Relaxed structures: BaYMn4P4

In BaYMn4P4, one P atom in 16 (4-fold site) was replaced by Se or Sb. All runs used one cell of 40 atoms, in which the atoms and the lattice relaxed.

BaYMn4P4 (P4/mmm), spin-polarized, relaxed in r2SCAN+rVV10:
{"group": "P4/mmm", "cell": {"a": 3.749, "c": 11.726}, "sites": [["Ba", "1a", 0, 0, 0], ["Mn", "4i", 0, 0.5, 0.2821], ["P", "2g", 0, 0, 0.3962], ["P", "2h", 0.5, 0.5, 0.1668], ["Y", "1d", 0.5, 0.5, 0.5]]}

Se substituting for P (4-fold site) in BaYMn4P4 (P4/mmm), 1 in 16, spin-polarized, relaxed in r2SCAN:
{"group": "I4mm", "cell": {"a": 7.544, "c": 23.695}, "sites": [["Ba", "8c", 0.2459, 0.2459, 0.7484], ["Mn", "8d", 0, 0.249, 0.8915], ["Mn", "8d", 0, 0.2499, 0.1086], ["Mn", "8d", 0, 0.2503, 0.6087], ["Mn", "8d", 0, 0.2551, 0.3929], ["P", "2a", 0, 0, 0.166], ["P", "2a", 0, 0, 0.6656], ["P", "2a", 0, 0, 0.8343], ["P", "4b", 0, 0.5, 0.1658], ["P", "4b", 0, 0.5, 0.3341], ["P", "8c", 0.2484, 0.2484, 0.9495], ["P", "8c", 0.2498, 0.2498, 0.0519], ["Se", "2a", 0, 0, 0.3255], ["Y", "2a", 0, 0, 0.0004], ["Y", "2a", 0, 0, 0.501], ["Y", "4b", 0, 0.5, 0.0007]]}

Se substituting for P (4-fold site) in BaYMn4P4 (P4/mmm), 1 in 16, spin-polarized, relaxed in PBEsol:
{"group": "I4mm", "cell": {"a": 7.524, "c": 22.59}, "sites": [["Ba", "8c", 0.2456, 0.2456, 0.7488], ["Mn", "8d", 0, 0.2499, 0.1093], ["Mn", "8d", 0, 0.2503, 0.6091], ["Mn", "8d", 0, 0.2507, 0.8911], ["Mn", "8d", 0, 0.2513, 0.3918], ["P", "2a", 0, 0, 0.1649], ["P", "2a", 0, 0, 0.6645], ["P", "2a", 0, 0, 0.8357], ["P", "4b", 0, 0.5, 0.1648], ["P", "4b", 0, 0.5, 0.3349], ["P", "8c", 0.2491, 0.2491, 0.9456], ["P", "8c", 0.2497, 0.2497, 0.0555], ["Se", "2a", 0, 0, 0.3285], ["Y", "2a", 0, 0, 0.0003], ["Y", "2a", 0, 0, 0.5007], ["Y", "4b", 0, 0.5, 0.0004]]}

Se substituting for P (4-fold site) in BaYMn4P4 (P4/mmm), 1 in 16, spin-polarized, relaxed in r2SCAN+rVV10:
{"group": "I4mm", "cell": {"a": 7.514, "c": 23.57}, "sites": [["Ba", "8c", 0.2458, 0.2458, 0.7485], ["Mn", "8d", 0, 0.2496, 0.8914], ["Mn", "8d", 0, 0.2498, 0.1088], ["Mn", "8d", 0, 0.2503, 0.6088], ["Mn", "8d", 0, 0.2539, 0.3926], ["P", "2a", 0, 0, 0.1666], ["P", "2a", 0, 0, 0.666], ["P", "2a", 0, 0, 0.834], ["P", "4b", 0, 0.5, 0.1663], ["P", "4b", 0, 0.5, 0.3336], ["P", "8c", 0.2485, 0.2485, 0.9495], ["P", "8c", 0.2499, 0.2499, 0.0518], ["Se", "2a", 0, 0, 0.3257], ["Y", "2a", 0, 0, 0.0004], ["Y", "2a", 0, 0, 0.5008], ["Y", "4b", 0, 0.5, 0.0006]]}

Sb substituting for P (4-fold site) in BaYMn4P4 (P4/mmm), 1 in 16, spin-polarized, relaxed in r2SCAN:
{"group": "I4mm", "cell": {"a": 7.554, "c": 23.856}, "sites": [["Ba", "8c", 0.2418, 0.2418, 0.7463], ["Mn", "8d", 0, 0.2492, 0.8922], ["Mn", "8d", 0, 0.2497, 0.1085], ["Mn", "8d", 0, 0.2509, 0.6077], ["Mn", "8d", 0, 0.2597, 0.3952], ["P", "2a", 0, 0, 0.1653], ["P", "2a", 0, 0, 0.6635], ["P", "2a", 0, 0, 0.8348], ["P", "4b", 0, 0.5, 0.165], ["P", "4b", 0, 0.5, 0.335], ["P", "8c", 0.2486, 0.2486, 0.9498], ["P", "8c", 0.2496, 0.2496, 0.0519], ["Sb", "2a", 0, 0, 0.3261], ["Y", "2a", 0, 0, 0.0009], ["Y", "2a", 0, 0, 0.5003], ["Y", "4b", 0, 0.5, 0.0012]]}

Sb substituting for P (4-fold site) in BaYMn4P4 (P4/mmm), 1 in 16, spin-polarized, relaxed in PBEsol:
{"group": "I4mm", "cell": {"a": 7.562, "c": 22.651}, "sites": [["Ba", "8c", 0.2399, 0.2399, 0.7466], ["Mn", "8d", 0, 0.249, 0.1094], ["Mn", "8d", 0, 0.2496, 0.8917], ["Mn", "8d", 0, 0.2514, 0.6081], ["Mn", "8d", 0, 0.2597, 0.3946], ["P", "2a", 0, 0, 0.1639], ["P", "2a", 0, 0, 0.6609], ["P", "2a", 0, 0, 0.836], ["P", "4b", 0, 0.5, 0.1632], ["P", "4b", 0, 0.5, 0.3351], ["P", "8c", 0.2482, 0.2482, 0.9466], ["P", "8c", 0.249, 0.249, 0.0563], ["Sb", "2a", 0, 0, 0.3247], ["Y", "2a", 0, 0, 0.001], ["Y", "2a", 0, 0, 0.5006], ["Y", "4b", 0, 0.5, 0.0016]]}

Sb substituting for P (4-fold site) in BaYMn4P4 (P4/mmm), 1 in 16, spin-polarized, relaxed in r2SCAN+rVV10:
{"group": "I4mm", "cell": {"a": 7.531, "c": 23.727}, "sites": [["Ba", "8c", 0.2416, 0.2416, 0.7465], ["Mn", "8d", 0, 0.2491, 0.892], ["Mn", "8d", 0, 0.2497, 0.1087], ["Mn", "8d", 0, 0.251, 0.6079], ["Mn", "8d", 0, 0.2595, 0.3949], ["P", "2a", 0, 0, 0.1657], ["P", "2a", 0, 0, 0.6638], ["P", "2a", 0, 0, 0.8344], ["P", "4b", 0, 0.5, 0.1655], ["P", "4b", 0, 0.5, 0.3345], ["P", "8c", 0.2486, 0.2486, 0.9498], ["P", "8c", 0.2496, 0.2496, 0.0519], ["Sb", "2a", 0, 0, 0.3257], ["Y", "2a", 0, 0, 0.001], ["Y", "2a", 0, 0, 0.5003], ["Y", "4b", 0, 0.5, 0.0011]]}
